Relaxed point defects in Lu2ZnSe4 (Pnma)

Each is one defect in a periodic cell, named by the atoms that it adds and removes. Nearby atoms may have rearranged, and its site needn't be the most stable one. Unless it was free, the lattice is the bulk crystal's, which may come from another functional.

One Se vacancy (Lu24Se47Zn12), relaxed in r2SCAN:
83
Lattice="0 -8.0206 -6.5317 -13.8542 -8.0206 -13.0634 0 -8.0206 -26.1269" pbc="T T T"
Se -12.599 -18.067 -37.758
Se -9.296 -20.114 -37.571
Lu -10.535 -14.134 -36.028
Lu -6.887 -16.036 -35.891
Zn -12.61 -18.043 -35.343
Se -8.223 -14.023 -34.465
Se -7.96 -18.041 -34.275
Se -11.524 -16.089 -34.257
Se -4.59 -16.111 -34.314
Lu -10.224 -18.06 -32.649
Lu -3.612 -14.041 -32.64
Zn -8.179 -14.051 -32.056
Se -12.618 -18.042 -31.188
Se -2.305 -16.008 -31.093
Se -12.814 -13.993 -31.064
Se -5.915 -14.041 -31.054
Se -9.267 -15.988 -30.976
Zn -1.262 -14.061 -30.006
Lu -6.944 -16.043 -29.38
Lu -10.573 -14.038 -29.4
Lu -6.953 -12.022 -29.426
Zn -12.615 -18.052 -28.775
Se -8.184 -14.019 -27.936
Se -4.628 -11.991 -27.81
Se -0.967 -10.056 -27.833
Se -11.54 -16.097 -27.699
Se -11.526 -11.961 -27.727
Se -1.232 -14.029 -27.599
Zn -5.691 -10.045 -26.727
Lu -3.64 -14.047 -26.127
Lu -13.853 -12.042 -26.129
Lu -0.104 -11.981 -26.121
Lu -13.823 -16.097 -26.028
Zn -8.178 -14.027 -25.526
Se -9.242 -15.979 -24.454
Se -12.823 -14.022 -24.459
Se -5.904 -14.025 -24.516
Se -2.342 -12.102 -24.52
Se -9.268 -12.098 -24.437
Se -5.692 -10.02 -24.323
Lu -6.939 -12.021 -22.854
Lu -3.303 -10.008 -22.853
Lu -10.567 -14.082 -22.825
Se -8.155 -14.037 -21.386
Se -4.594 -11.973 -21.275
Se -1.016 -10.026 -21.261
Se -4.606 -8.079 -21.269
Se -11.52 -11.977 -21.181
Se -7.962 -10.026 -21.185
Zn -5.689 -10.038 -20.195
Lu -10.276 -10.025 -19.571
Lu -0.002 -8.018 -19.596
Lu -13.814 -12.011 -19.549
Zn -8.146 -14.004 -18.992
Se -2.324 -12.089 -18.009
Se -12.581 -10.075 -17.998
Se -2.317 -7.96 -17.999
Se -12.835 -14.071 -17.931
Se -9.275 -12.097 -17.887
Se -5.673 -10.03 -17.789
Zn -1.213 -6.023 -16.922
Lu -6.922 -12.03 -16.323
Lu -3.282 -10.032 -16.307
Lu -6.922 -8.019 -16.336
Zn -12.196 -10.756 -15.444
Se -7.962 -10.032 -14.678
Se -1.019 -10.029 -14.682
Se -11.512 -8.129 -14.684
Se -4.603 -8.087 -14.734
Se -1.206 -6.062 -14.513
Zn -5.687 -10.032 -13.656
Lu -13.83 -8.045 -13.159
Lu -10.238 -9.949 -13.095
Lu -3.607 -6.022 -13.065
Se -2.338 -7.959 -11.452
Se -9.216 -7.975 -11.402
Se -5.894 -6.011 -11.443
Se -5.673 -10.014 -11.252
Zn -1.239 -6.014 -10.391
Se -4.604 -3.958 -8.199
Se -1.232 -5.988 -7.989
Se -2.327 -4.08 -4.935
Lu -3.259 -2.027 -3.222
